Relaxed structures: P63mc AlN(10-10) on P63/m Si3N4(11-20)

5 cells of AlN(10-10) on 2 of Si3N4(11-20), with [1-21-3] along [0001]; the film is strained by +1.8% and −2.7% in the plane and +0.3% along its normal. The learned potential PET-MAD placed the film on the substrate, for up to three pairs of terminations. DFT then relaxed up to 6 Å on each side of the interface, with the rest of the substrate held and the rest of the film rigid, and the same atoms of each slab alone.

The slab of P63/m Si3N4(11-20) alone (80 N and 60 Si atoms), relaxed in r2SCAN+rVV10:
140
Lattice="-5.8054 0 0 -2.9027 -13.1585 0 0 0 33.6" pbc="T T F"
N -6.533 -4.468 6.847
N -3.63 -4.468 6.847
Si -5.081 -4.862 7.426
Si -2.179 -4.862 7.426
N -5.081 -6.797 7.711
N -2.178 -6.797 7.711
Si -6.532 -7.538 8.127
Si -3.63 -7.538 8.127
N -7.984 -10.964 8.15
N -5.082 -10.964 8.15
Si -6.532 -10.64 8.823
Si -3.63 -10.64 8.823
N -6.533 -8.802 9.186
N -3.631 -8.802 9.186
N -5.081 -4.515 9.27
N -2.178 -4.515 9.27
Si -5.078 -3.107 10.122
Si -2.176 -3.107 10.122
N -3.627 -2.224 10.322
N -0.725 -2.224 10.322
N -6.532 -11.152 10.58
N -3.629 -11.152 10.58
Si -5.078 -5.599 10.564
Si -2.176 -5.599 10.564
N -6.53 -6.504 10.69
N -3.627 -6.504 10.69
Si -6.531 -8.278 10.791
Si -3.629 -8.278 10.791
Si -7.984 -11.575 11.375
Si -5.081 -11.575 11.375
N -5.08 -8.617 11.636
N -2.177 -8.617 11.636
N -5.081 -0.177 11.601
N -2.178 -0.177 11.601
Si -3.629 -1.072 11.669
Si -0.727 -1.072 11.669
N -5.079 -4.289 11.854
N -2.176 -4.289 11.854
Si -6.53 -3.874 12.814
Si -3.627 -3.874 12.814
N -7.982 -10.965 13.008
N -5.08 -10.965 13.008
N -3.628 -2.193 13.008
N -0.726 -2.193 13.008
Si -5.08 -9.251 13.223
Si -2.177 -9.251 13.223
N -6.531 -8.752 14.03
N -3.628 -8.752 14.03
N -6.531 -12.958 14.414
N -3.628 -12.958 14.414
Si -7.983 -12.009 14.385
Si -5.08 -12.009 14.385
N -6.531 -4.608 14.379
N -3.628 -4.608 14.379
Si -3.628 -1.522 14.601
Si -0.726 -1.522 14.601
Si -5.08 -5.057 15.214
Si -2.177 -5.057 15.214
Si -6.531 -7.729 15.43
Si -3.628 -7.729 15.43
N -5.08 -6.78 15.401
N -2.177 -6.78 15.401
N -5.08 -1.972 15.437
N -2.177 -1.972 15.437
N -7.982 -10.986 15.785
N -5.08 -10.986 15.785
Si -6.531 -10.487 16.592
Si -3.628 -10.487 16.592
N -6.531 -8.772 16.807
N -3.628 -8.772 16.807
N -5.08 -4.386 16.807
N -2.177 -4.386 16.807
Si -5.08 -2.672 17.022
Si -2.177 -2.672 17.022
N -3.628 -2.172 17.829
N -0.726 -2.172 17.829
N -6.531 -11.187 18.177
N -3.628 -11.187 18.177
N -6.531 -6.378 18.213
N -3.628 -6.378 18.213
Si -5.08 -5.43 18.184
Si -2.177 -5.43 18.184
Si -6.531 -8.101 18.399
Si -3.628 -8.101 18.399
Si -7.982 -11.636 19.013
Si -5.08 -11.636 19.013
N -5.08 -8.551 19.235
N -2.177 -8.551 19.235
Si -3.628 -1.149 19.228
Si -0.726 -1.149 19.228
N -5.08 -0.201 19.199
N -2.177 -0.201 19.199
N -5.08 -4.407 19.583
N -2.177 -4.407 19.583
Si -6.531 -3.907 20.39
Si -3.628 -3.907 20.39
N -7.982 -10.984 20.604
N -5.08 -10.984 20.604
N -3.628 -2.198 20.581
N -0.725 -2.198 20.581
Si -5.079 -9.294 20.81
Si -2.177 -9.294 20.81
N -6.531 -8.876 21.759
N -3.628 -8.875 21.76
Si -7.982 -12.108 21.95
Si -5.08 -12.108 21.95
N -6.531 -12.998 21.994
N -3.628 -12.997 21.994
N -6.532 -4.561 21.967
N -3.629 -4.56 21.967
Si -3.627 -1.606 22.236
Si -0.725 -1.605 22.236
Si -5.08 -4.88 22.838
Si -2.178 -4.88 22.838
N -5.08 -6.667 22.962
N -2.177 -6.667 22.962
N -5.079 -2.034 23.01
N -2.176 -2.034 23.01
Si -6.531 -7.577 23.078
Si -3.628 -7.576 23.079
N -7.983 -10.956 23.295
N -5.08 -10.956 23.295
Si -6.531 -10.082 23.537
Si -3.629 -10.082 23.537
N -6.531 -8.668 24.367
N -3.628 -8.668 24.367
N -5.081 -4.365 24.439
N -2.178 -4.365 24.439
Si -5.08 -2.498 24.809
Si -2.177 -2.498 24.809
Si -5.081 -5.637 25.482
Si -2.178 -5.637 25.482
N -3.628 -2.148 25.453
N -0.725 -2.148 25.452
N -6.532 -6.378 25.915
N -3.629 -6.378 25.915
Si -6.531 -8.272 26.223
Si -3.629 -8.272 26.223
N -5.08 -8.683 26.793
N -2.177 -8.683 26.794

The slab of P63/m Si3N4(11-20) alone (80 N and 60 Si atoms), relaxed in r2SCAN+rVV10:
140
Lattice="-5.8054 0 0 -2.9027 -13.1585 0 0 0 33.6" pbc="T T F"
N -6.535 -12.848 6.749
N -3.632 -12.848 6.749
Si -7.985 -11.759 6.741
Si -5.083 -11.759 6.741
Si -3.629 -1.133 7.567
Si -0.726 -1.133 7.567
N -5.081 -1.855 7.953
N -2.178 -1.855 7.953
N -7.985 -10.968 8.247
N -5.082 -10.968 8.247
Si -6.533 -10.404 9.083
Si -3.63 -10.404 9.083
N -6.53 -8.758 9.301
N -3.627 -8.758 9.301
N -5.08 -4.396 9.261
N -2.177 -4.396 9.261
Si -5.08 -2.788 9.575
Si -2.177 -2.788 9.575
N -3.629 -2.091 10.252
N -0.726 -2.091 10.252
N -6.532 -11.27 10.612
N -3.629 -11.27 10.612
Si -5.08 -5.428 10.61
Si -2.177 -5.428 10.61
N -6.532 -6.359 10.723
N -3.63 -6.359 10.723
Si -6.532 -8.078 10.85
Si -3.629 -8.078 10.85
Si -7.983 -11.644 11.468
Si -5.081 -11.644 11.468
N -5.081 -8.53 11.72
N -2.178 -8.53 11.72
Si -3.629 -1.135 11.712
Si -0.726 -1.135 11.712
N -5.08 -0.205 11.693
N -2.178 -0.205 11.693
N -5.08 -4.391 12.056
N -2.177 -4.391 12.056
Si -6.531 -3.918 12.847
Si -3.629 -3.918 12.847
N -7.982 -10.965 13.064
N -5.08 -10.965 13.064
N -3.628 -2.193 13.064
N -0.726 -2.193 13.064
Si -5.08 -9.251 13.279
Si -2.177 -9.251 13.279
N -6.531 -8.752 14.086
N -3.628 -8.752 14.086
Si -7.983 -12.009 14.441
Si -5.08 -12.009 14.441
N -6.531 -4.608 14.434
N -3.628 -4.608 14.434
N -6.531 -12.958 14.47
N -3.628 -12.958 14.47
Si -3.628 -1.522 14.656
Si -0.726 -1.522 14.656
Si -5.08 -5.057 15.27
Si -2.177 -5.057 15.27
Si -6.531 -7.729 15.485
Si -3.628 -7.729 15.485
N -5.08 -6.78 15.456
N -2.177 -6.78 15.456
N -5.08 -1.972 15.492
N -2.177 -1.972 15.492
N -7.982 -10.986 15.84
N -5.08 -10.986 15.84
Si -6.531 -10.487 16.647
Si -3.628 -10.487 16.647
N -6.531 -8.772 16.862
N -3.628 -8.772 16.862
N -5.08 -4.386 16.862
N -2.177 -4.386 16.862
Si -5.08 -2.672 17.077
Si -2.177 -2.672 17.077
N -3.628 -2.172 17.884
N -0.726 -2.172 17.884
N -6.531 -11.187 18.232
N -3.628 -11.187 18.232
Si -5.08 -5.43 18.239
Si -2.177 -5.43 18.239
N -6.531 -6.378 18.268
N -3.628 -6.378 18.268
Si -6.531 -8.101 18.454
Si -3.628 -8.101 18.454
Si -7.982 -11.636 19.068
Si -5.08 -11.636 19.068
N -5.08 -8.551 19.29
N -2.177 -8.551 19.29
Si -3.628 -1.149 19.284
Si -0.726 -1.149 19.284
N -5.08 -0.201 19.255
N -2.177 -0.201 19.255
N -5.08 -4.407 19.638
N -2.177 -4.407 19.638
Si -6.531 -3.907 20.445
Si -3.628 -3.907 20.445
N -7.979 -10.978 20.709
N -5.081 -10.975 20.653
N -3.63 -2.19 20.682
N -0.726 -2.191 20.681
Si -5.079 -9.249 20.871
Si -2.177 -9.239 20.871
N -6.533 -8.788 21.68
N -3.626 -8.795 21.68
N -6.529 -4.765 21.87
Si -7.976 -12.054 22.049
Si -5.078 -12.004 22.017
N -6.521 -12.967 22.088
N -3.631 -12.961 22.09
N -3.626 -4.554 22.157
Si -3.627 -1.533 22.277
Si -0.731 -1.523 22.267
Si -5.146 -5.159 22.804
Si -2.106 -5.154 22.806
N -5.069 -6.833 23
N -2.188 -6.826 22.99
Si -6.535 -7.764 23.12
Si -3.624 -7.772 23.121
N -5.083 -1.928 23.138
N -2.179 -1.936 23.141
N -5.071 -10.99 23.417
N -7.968 -11.22 23.712
Si -6.436 -10.298 24.23
Si -3.7 -10.318 24.236
N -5.75 -4.427 24.299
N -1.514 -4.424 24.306
N -6.559 -8.71 24.491
N -3.6 -8.727 24.491
Si -5.17 -2.835 24.619
Si -2.108 -2.837 24.632
Si -7.958 -11.98 25.446
N -3.63 -2.576 25.442
N -0.748 -2.288 25.518
N -3.673 -11.278 25.78
N -6.462 -11.234 25.777
Si -5.082 -12.031 26.212
N -5.008 -0.281 26.245
Si -3.759 -1.4 26.76
Si -0.533 -1.266 26.832
N -2.182 -0.432 26.853
